Relaxed structures: P63/mmc V2GaC(0001) on Pm-3m TmTl(110)

8 cells of V2GaC(0001) on 3 of TmTl(110), with [1-100] along [1-10]; the film is strained by +4.0% and −4.5% in the plane and +0.2% along its normal. The learned potential PET-MAD placed the film on the substrate, for up to three pairs of terminations. DFT then relaxed up to 6 Å on each side of the interface, with the rest of the substrate held and the rest of the film rigid, and the same atoms of each slab alone.

The interface (16 C, 16 Ga, 15 Tl, 15 Tm and 32 V atoms), relaxed in r2SCAN+rVV10:
94
Lattice="0 5.243 0 -11.122 0 0 0 0 38.4" pbc="T T F"
Tl -9.276 2.63 7.107
Tl -5.569 2.63 7.107
Tl -1.862 2.63 7.107
Tm -7.423 0.01 7.206
Tm -3.715 0.01 7.206
Tm -0.008 0.01 7.206
Tl -9.27 0.009 9.913
Tl -5.563 0.009 9.913
Tl -1.856 0.009 9.913
Tm -7.418 2.627 9.933
Tm -3.711 2.627 9.933
Tm -0.004 2.627 9.933
Tm -7.415 0 12.611
Tm -3.707 0 12.611
Tm 0 0 12.611
Tl -9.268 2.622 12.611
Tl -5.561 2.622 12.611
Tl -1.854 2.622 12.611
Tl -9.243 0.3 15.211
Tl -5.586 0.3 15.211
Tl -1.854 0.29 15.175
Tm -11.113 2.887 15.343
Tm -3.713 2.886 15.344
Tm -7.413 2.908 15.384
Tm -3.669 0.37 17.894
Tm -0.046 0.365 17.892
Tm -7.419 0.568 17.976
Tl -1.857 3.03 18.066
Tl -9.354 3.107 18.137
Tl -5.482 3.11 18.139
V -3.252 1.939 20.439
V -0.437 1.941 20.437
V -1.845 4.57 20.443
V -8.786 1.849 20.529
V -6.023 1.848 20.531
V -10.137 4.545 20.515
V -7.403 4.46 20.531
V -4.674 4.543 20.518
C -1.844 1.043 21.511
C -3.239 3.659 21.532
C -0.449 3.66 21.531
C -10.197 1.018 21.586
C -7.405 0.96 21.618
C -4.614 1.017 21.589
C -8.793 3.591 21.611
C -6.017 3.59 21.614
V -8.807 0.107 22.726
V -6.003 0.107 22.728
V -3.214 0.141 22.674
V -0.473 0.142 22.674
V -10.212 2.742 22.697
V -7.406 2.719 22.728
V -4.598 2.741 22.699
V -1.843 2.758 22.655
Ga -8.807 1.818 24.8
Ga -6.004 1.818 24.8
Ga -3.219 1.831 24.79
Ga -0.468 1.831 24.789
Ga -10.203 4.448 24.791
Ga -7.405 4.438 24.803
Ga -4.606 4.447 24.792
Ga -1.843 4.449 24.78
V -8.795 0.128 26.879
V -6.014 0.128 26.879
V -3.234 0.128 26.879
V -0.453 0.128 26.879
V -10.185 2.75 26.879
V -7.405 2.75 26.879
V -4.624 2.75 26.879
V -1.844 2.75 26.879
C -10.186 1.012 27.985
C -7.405 1.012 27.985
C -4.625 1.012 27.985
C -1.844 1.012 27.985
C -8.796 3.634 27.985
C -6.015 3.634 27.985
C -3.235 3.634 27.985
C -0.454 3.634 27.985
V -8.794 1.896 29.087
V -6.013 1.896 29.087
V -3.233 1.896 29.087
V -0.452 1.896 29.087
V -10.184 4.518 29.087
V -7.404 4.518 29.087
V -4.623 4.518 29.087
V -1.843 4.518 29.087
Ga -8.793 0.153 31.178
Ga -6.013 0.153 31.178
Ga -3.232 0.153 31.178
Ga -0.452 0.153 31.178
Ga -10.184 2.774 31.178
Ga -7.403 2.774 31.178
Ga -4.623 2.774 31.178
Ga -1.842 2.774 31.178

The strained slab of P63/mmc V2GaC(0001) alone (16 C, 16 Ga and 32 V atoms), relaxed in r2SCAN+rVV10:
64
Lattice="0 5.243 0 -11.122 0 0 0 0 24" pbc="T T F"
V -8.793 1.915 6.681
V -6.013 1.915 6.681
V -3.232 1.915 6.681
V -0.452 1.915 6.681
V -10.184 4.537 6.681
V -7.403 4.537 6.681
V -4.623 4.537 6.681
V -1.842 4.537 6.681
C -10.184 1.017 7.715
C -7.403 1.017 7.715
C -4.622 1.017 7.715
C -1.842 1.017 7.715
C -8.793 3.639 7.715
C -6.013 3.639 7.715
C -3.232 3.639 7.715
C -0.452 3.639 7.715
V -8.793 0.13 8.851
V -6.013 0.13 8.851
V -3.232 0.13 8.851
V -0.451 0.13 8.851
V -10.183 2.752 8.851
V -7.403 2.752 8.851
V -4.622 2.752 8.851
V -1.842 2.752 8.851
Ga -8.792 1.832 10.95
Ga -6.012 1.832 10.95
Ga -3.231 1.832 10.95
Ga -0.451 1.832 10.95
Ga -10.183 4.453 10.95
Ga -7.402 4.453 10.95
Ga -4.622 4.453 10.95
Ga -1.841 4.453 10.95
V -8.791 0.133 13.03
V -6.011 0.133 13.03
V -3.23 0.133 13.03
V -0.45 0.133 13.03
V -10.181 2.755 13.03
V -7.401 2.755 13.03
V -4.62 2.755 13.03
V -1.84 2.755 13.03
C -10.182 1.018 14.137
C -7.402 1.018 14.137
C -4.621 1.018 14.137
C -1.841 1.018 14.137
C -8.792 3.639 14.137
C -6.011 3.639 14.137
C -3.231 3.639 14.137
C -0.451 3.639 14.137
V -8.79 1.901 15.239
V -6.01 1.901 15.239
V -3.229 1.901 15.239
V -0.449 1.901 15.239
V -10.181 4.523 15.239
V -7.4 4.523 15.239
V -4.62 4.523 15.239
V -1.839 4.523 15.239
Ga -8.79 0.158 17.33
Ga -6.009 0.158 17.33
Ga -3.229 0.158 17.33
Ga -0.448 0.158 17.33
Ga -10.18 2.779 17.33
Ga -7.4 2.779 17.33
Ga -4.619 2.779 17.33
Ga -1.839 2.779 17.33

The interface (16 C, 16 Ga, 15 Tl, 15 Tm and 32 V atoms), relaxed in r2SCAN+rVV10:
94
Lattice="0 5.243 0 -11.122 0 0 0 0 38.4" pbc="T T F"
Tl -9.276 2.63 7.136
Tl -5.569 2.63 7.136
Tl -1.862 2.63 7.136
Tm -7.423 0.01 7.235
Tm -3.715 0.01 7.235
Tm -0.008 0.01 7.235
Tl -9.27 0.009 9.942
Tl -5.563 0.009 9.942
Tl -1.856 0.009 9.942
Tm -7.418 2.627 9.961
Tm -3.711 2.627 9.961
Tm -0.004 2.627 9.961
Tm -7.415 0 12.64
Tm -3.707 0 12.64
Tm 0 0 12.64
Tl -9.268 2.622 12.64
Tl -5.561 2.622 12.64
Tl -1.854 2.622 12.64
Tm -11.112 2.415 15.308
Tm -7.445 2.42 15.316
Tm -3.706 2.424 15.322
Tl -9.274 5.015 15.286
Tl -5.559 5.048 15.302
Tl -1.869 5.034 15.296
Tl -5.571 2.338 17.906
Tl -1.846 2.302 17.931
Tl -9.291 2.217 17.986
Tm -11.114 4.872 17.976
Tm -7.455 4.901 18.008
Tm -3.7 4.964 18.072
Ga -9.398 3.824 20.402
Ga -5.278 0.917 20.465
Ga -2.448 0.994 20.494
Ga -8.065 1.14 20.5
Ga -10.809 1.179 20.497
Ga -6.551 3.627 20.486
Ga -1.179 3.709 20.455
Ga -3.87 3.625 20.579
V -9.421 2.019 22.57
V -6.633 1.992 22.587
V -3.865 1.971 22.597
V -1.098 2.005 22.584
V -10.821 4.625 22.568
V -8.026 4.62 22.579
V -5.26 4.59 22.643
V -2.465 4.598 22.641
C -3.863 0.249 23.722
C -9.425 0.272 23.67
C -6.65 0.263 23.706
C -1.075 0.27 23.699
C -10.817 2.894 23.677
C -8.031 2.887 23.684
C -5.253 2.861 23.72
C -2.476 2.867 23.718
V -5.256 1.137 24.824
V -2.47 1.142 24.822
V -10.809 1.156 24.795
V -8.041 1.152 24.801
V -9.426 3.78 24.795
V -6.654 3.762 24.817
V -3.863 3.751 24.829
V -1.072 3.769 24.814
Ga -9.425 2.058 26.898
Ga -6.645 2.058 26.898
Ga -3.864 2.058 26.898
Ga -1.084 2.058 26.898
Ga -10.816 4.68 26.898
Ga -8.035 4.68 26.898
Ga -5.254 4.68 26.898
Ga -2.474 4.68 26.898
V -10.814 1.181 29.002
V -8.033 1.181 29.002
V -5.253 1.181 29.002
V -2.472 1.181 29.002
V -9.424 3.803 29.002
V -6.643 3.803 29.002
V -3.863 3.803 29.002
V -1.082 3.803 29.002
C -9.425 0.298 30.112
C -6.644 0.298 30.112
C -3.864 0.298 30.112
C -1.083 0.298 30.112
C -10.815 2.92 30.112
C -8.034 2.92 30.112
C -5.254 2.92 30.112
C -2.473 2.92 30.112
V -9.427 2.033 31.157
V -6.646 2.033 31.157
V -3.865 2.033 31.157
V -1.085 2.033 31.157
V -10.817 4.655 31.157
V -8.036 4.655 31.157
V -5.256 4.655 31.157
V -2.475 4.655 31.157

The strained slab of P63/mmc V2GaC(0001) alone (16 C, 16 Ga and 32 V atoms), relaxed in r2SCAN+rVV10:
64
Lattice="0 5.243 0 -11.122 0 0 0 0 24" pbc="T T F"
Ga -10.822 0.998 6.649
Ga -8.041 0.998 6.649
Ga -5.261 0.998 6.649
Ga -2.48 0.998 6.649
Ga -9.431 3.619 6.649
Ga -6.651 3.619 6.649
Ga -3.87 3.619 6.649
Ga -1.09 3.619 6.649
V -9.432 1.921 8.775
V -6.651 1.921 8.775
V -3.871 1.921 8.775
V -1.09 1.921 8.775
V -10.822 4.543 8.775
V -8.041 4.543 8.775
V -5.261 4.543 8.775
V -2.48 4.543 8.775
C -9.432 0.19 9.88
C -6.651 0.19 9.88
C -3.871 0.19 9.88
C -1.09 0.19 9.88
C -10.822 2.812 9.88
C -8.041 2.812 9.88
C -5.261 2.812 9.88
C -2.48 2.812 9.88
V -10.822 1.073 10.99
V -8.041 1.073 10.99
V -5.261 1.073 10.99
V -2.48 1.073 10.99
V -9.432 3.694 10.99
V -6.651 3.694 10.99
V -3.871 3.694 10.99
V -1.09 3.694 10.99
Ga -9.432 1.981 13.07
Ga -6.652 1.981 13.07
Ga -3.871 1.981 13.07
Ga -1.091 1.981 13.07
Ga -10.823 4.603 13.07
Ga -8.042 4.603 13.07
Ga -5.262 4.603 13.07
Ga -2.481 4.603 13.07
V -10.821 1.104 15.175
V -8.04 1.104 15.175
V -5.26 1.104 15.175
V -2.479 1.104 15.175
V -9.431 3.726 15.175
V -6.65 3.726 15.175
V -3.87 3.726 15.175
V -1.089 3.726 15.175
C -9.432 0.221 16.284
C -6.651 0.221 16.284
C -3.871 0.221 16.284
C -1.09 0.221 16.284
C -10.822 2.842 16.284
C -8.041 2.842 16.284
C -5.261 2.842 16.284
C -2.481 2.842 16.284
V -9.434 1.956 17.329
V -6.653 1.956 17.329
V -3.873 1.956 17.329
V -1.092 1.956 17.329
V -10.824 4.578 17.329
V -8.043 4.578 17.329
V -5.263 4.578 17.329
V -2.482 4.578 17.329
